Relaxed point defects in SrNi10P6 (Pnma)

Each is one defect in a periodic cell, named by the atoms that it adds and removes. Nearby atoms may have rearranged, and its site needn't be the most stable one. Unless it was free, the lattice is the bulk crystal's, which may come from another functional.

One interstitial H atom (HNi40P24Sr4), relaxed in r2SCAN with the lattice free:
69
Lattice="0.007 6.4247 0.001 0.0109 0.0013 8.668 15.8956 0.0173 0.0201" pbc="T T T"
Ni 9.176 0.348 0.092
Ni 9.174 2.919 0.092
Sr 3.992 1.615 0.207
Ni 1.171 3.581 0.444
P 15.19 4.84 0.492
Ni 1.153 6.099 0.458
P 7.306 1.638 0.713
Ni 11.209 1.632 0.889
P 13.367 1.633 0.956
Ni 3.307 4.824 1.162
P 5.471 4.85 1.268
Ni 8.58 4.847 1.64
Ni 14.571 0.042 2.003
Ni 0.868 1.627 1.954
Ni 14.577 3.222 2.003
P 10.26 3.294 1.986
P 10.263 6.399 1.987
Ni 6.626 0.023 2.325
Ni 6.628 3.248 2.324
P 2.31 3.288 2.333
P 2.311 6.375 2.332
Ni 8.801 1.636 2.367
Ni 0.602 4.827 2.693
P 13.424 4.842 3.049
Ni 11.261 4.845 3.143
Ni 3.265 1.619 3.421
P 5.433 1.635 3.359
P 15.253 1.631 3.624
Ni 9.152 3.572 3.894
P 7.286 4.848 3.856
Ni 9.156 6.124 3.895
Ni 1.219 0.324 4.218
Sr 11.917 1.633 4.152
Ni 1.241 2.909 4.227
Ni 14.681 3.559 4.434
Sr 4.049 4.861 4.441
Ni 14.682 6.123 4.433
Ni 6.769 0.365 4.759
P 8.642 1.637 4.804
Ni 6.767 2.909 4.758
P 0.657 4.83 5.044
Ni 12.639 4.845 5.22
P 10.48 4.847 5.285
Ni 4.653 1.637 5.501
P 2.497 1.562 5.568
Ni 15.261 1.626 5.976
Ni 9.279 0.027 6.329
P 13.59 0.071 6.323
Ni 9.286 3.243 6.33
P 13.59 3.188 6.322
Ni 7.108 4.848 6.286
Ni 1.31 0.035 6.671
P 5.662 0.094 6.666
Ni 1.309 3.106 6.673
P 5.652 3.19 6.666
H 2.753 3.645 6.74
Ni 15.069 4.832 6.707
Ni 7.34 1.64 7.015
P 10.444 1.633 7.381
Ni 12.604 1.632 7.484
P 2.539 4.909 7.721
Ni 4.718 4.872 7.771
P 8.613 4.848 7.942
Ni 14.704 0.348 8.226
Ni 14.708 2.906 8.231
P 0.665 1.614 8.262
Sr 11.942 4.845 8.482
Ni 6.738 3.564 8.559
Ni 6.753 6.137 8.564
